Relaxed structures from a DFT study of SiH2Br adsorbed on Mo(110)

They can include metastable forms and reference structures, such as a clean host or a free molecule. Learned potentials proposed many of the starting structures, and made any amorphous part.

A slab (BrH2Mo64Si), relaxed in rev-vdW-DF2 with the first 32 atoms held:
68
Lattice="10.9074 0 0 -3.6358 10.2836 0 0 0 25" pbc="T T F"
Mo 0 0 6
Mo 2.727 0 6
Mo 5.454 0 6
Mo 8.181 0 6
Mo -0.909 2.571 6
Mo 1.818 2.571 6
Mo 4.545 2.571 6
Mo 7.272 2.571 6
Mo -1.818 5.142 6
Mo 0.909 5.142 6
Mo 3.636 5.142 6
Mo 6.363 5.142 6
Mo -2.727 7.713 6
Mo 0 7.713 6
Mo 2.727 7.713 6
Mo 5.454 7.713 6
Mo 0.909 1.285 8.226
Mo 3.636 1.285 8.226
Mo 6.363 1.285 8.226
Mo 9.089 1.285 8.226
Mo 0 3.856 8.226
Mo 2.727 3.856 8.226
Mo 5.454 3.856 8.226
Mo 8.181 3.856 8.226
Mo -0.909 6.427 8.226
Mo 1.818 6.427 8.226
Mo 4.545 6.427 8.226
Mo 7.272 6.427 8.226
Mo -1.818 8.998 8.226
Mo 0.909 8.998 8.226
Mo 3.636 8.998 8.226
Mo 6.363 8.998 8.226
Mo 5.466 0.033 10.434
Mo 9.068 5.125 10.442
Mo -0.905 2.567 10.473
Mo 1.822 2.573 10.459
Mo 4.541 2.574 10.458
Mo 7.275 2.578 10.468
Mo 0.896 5.145 10.473
Mo 6.357 5.144 10.459
Mo 3.629 5.15 10.468
Mo -2.718 7.709 10.466
Mo 0.015 7.713 10.453
Mo 2.733 7.734 10.461
Mo 5.457 7.711 10.459
Mo -3.627 10.28 10.469
Mo -0.906 10.282 10.467
Mo 4.549 10.282 10.47
Mo 0.919 1.267 12.609
Mo 3.616 1.294 12.613
Mo 6.359 1.27 12.591
Mo 9.077 1.29 12.605
Mo 0.01 3.831 12.589
Mo 2.738 3.832 12.622
Mo 8.175 3.847 12.594
Mo 5.451 3.85 12.594
Mo -0.962 6.416 12.629
Mo 4.582 6.423 12.621
Mo 7.232 6.432 12.609
Mo -1.825 9.012 12.642
Mo 0.906 9.032 12.601
Mo 3.648 8.992 12.601
Mo 6.386 8.995 12.605
Mo 1.897 6.374 12.676
H -0.79 6.29 14.469
H 1.715 6.282 14.509
Si 0.431 7.455 14.476
Br 0.372 7.773 16.693

A slab (BrH2Mo64Si), relaxed in rev-vdW-DF2 with the first 32 atoms held:
68
Lattice="10.9074 0 0 -3.6358 10.2836 0 0 0 25" pbc="T T F"
Mo 0 0 6
Mo 2.727 0 6
Mo 5.454 0 6
Mo 8.181 0 6
Mo -0.909 2.571 6
Mo 1.818 2.571 6
Mo 4.545 2.571 6
Mo 7.272 2.571 6
Mo -1.818 5.142 6
Mo 0.909 5.142 6
Mo 3.636 5.142 6
Mo 6.363 5.142 6
Mo -2.727 7.713 6
Mo 0 7.713 6
Mo 2.727 7.713 6
Mo 5.454 7.713 6
Mo 0.909 1.285 8.226
Mo 3.636 1.285 8.226
Mo 6.363 1.285 8.226
Mo 9.089 1.285 8.226
Mo 0 3.856 8.226
Mo 2.727 3.856 8.226
Mo 5.454 3.856 8.226
Mo 8.181 3.856 8.226
Mo -0.909 6.427 8.226
Mo 1.818 6.427 8.226
Mo 4.545 6.427 8.226
Mo 7.272 6.427 8.226
Mo -1.818 8.998 8.226
Mo 0.909 8.998 8.226
Mo 3.636 8.998 8.226
Mo 6.363 8.998 8.226
Mo 7.286 2.598 10.435
Mo -0.019 7.685 10.426
Mo 5.465 0.001 10.46
Mo 8.183 0.006 10.472
Mo 10.905 0.004 10.451
Mo -0.901 2.57 10.463
Mo 1.829 2.563 10.472
Mo 4.549 2.569 10.47
Mo 0.915 5.131 10.462
Mo 3.636 5.146 10.451
Mo 9.09 5.135 10.46
Mo 6.36 5.159 10.452
Mo 2.725 7.709 10.47
Mo 5.44 7.724 10.465
Mo 8.174 7.72 10.466
Mo -0.908 10.28 10.479
Mo 0.931 1.282 12.607
Mo 6.402 1.327 12.635
Mo 9.108 1.274 12.605
Mo 8.205 3.846 12.585
Mo -0.014 3.872 12.618
Mo 2.724 3.852 12.601
Mo 5.429 3.905 12.605
Mo -0.888 6.399 12.597
Mo 1.858 6.391 12.602
Mo 4.544 6.43 12.621
Mo 7.254 6.429 12.587
Mo 0.865 8.912 12.629
Mo -1.879 9.035 12.615
Mo 6.359 9.004 12.614
Mo 3.647 1.277 12.695
Mo 3.653 8.984 12.681
H 5.151 2.304 13.715
H -0.582 8.082 13.703
Si 1.982 10.092 14.428
Br 5.473 0.028 16.649

A slab (BrH2Mo64Si), relaxed in rev-vdW-DF2 with the first 32 atoms held:
68
Lattice="10.9074 0 0 -3.6358 10.2836 0 0 0 25" pbc="T T F"
Mo 0 0 6
Mo 2.727 0 6
Mo 5.454 0 6
Mo 8.181 0 6
Mo -0.909 2.571 6
Mo 1.818 2.571 6
Mo 4.545 2.571 6
Mo 7.272 2.571 6
Mo -1.818 5.142 6
Mo 0.909 5.142 6
Mo 3.636 5.142 6
Mo 6.363 5.142 6
Mo -2.727 7.713 6
Mo 0 7.713 6
Mo 2.727 7.713 6
Mo 5.454 7.713 6
Mo 0.909 1.285 8.226
Mo 3.636 1.285 8.226
Mo 6.363 1.285 8.226
Mo 9.089 1.285 8.226
Mo 0 3.856 8.226
Mo 2.727 3.856 8.226
Mo 5.454 3.856 8.226
Mo 8.181 3.856 8.226
Mo -0.909 6.427 8.226
Mo 1.818 6.427 8.226
Mo 4.545 6.427 8.226
Mo 7.272 6.427 8.226
Mo -1.818 8.998 8.226
Mo 0.909 8.998 8.226
Mo 3.636 8.998 8.226
Mo 6.363 8.998 8.226
Mo 6.382 5.163 10.433
Mo -0.922 10.258 10.433
Mo 5.45 0.003 10.474
Mo 8.174 0.005 10.471
Mo 10.9 0.001 10.463
Mo -0.907 2.571 10.452
Mo 1.813 2.563 10.47
Mo 4.537 2.576 10.473
Mo 7.268 2.574 10.475
Mo -1.803 5.142 10.453
Mo 0.921 5.133 10.46
Mo 3.641 5.149 10.469
Mo -2.727 7.713 10.463
Mo 0.005 7.699 10.452
Mo 2.727 7.712 10.452
Mo 5.45 7.719 10.463
Mo 3.587 1.226 12.637
Mo 0.89 1.291 12.607
Mo 9.092 1.268 12.603
Mo -0.007 3.849 12.621
Mo 8.228 3.835 12.61
Mo 5.493 3.923 12.637
Mo -0.899 6.42 12.58
Mo 1.822 6.436 12.621
Mo 4.533 6.444 12.607
Mo 7.256 6.441 12.586
Mo -1.836 9.009 12.586
Mo 0.944 8.96 12.61
Mo 3.653 9.001 12.604
Mo 6.381 8.985 12.617
Mo 6.37 1.28 12.706
Mo 2.674 3.895 12.665
H 4.826 0.27 13.738
H 6.802 3.085 13.744
Si 4.209 2.807 14.426
Br 4.558 2.564 16.619
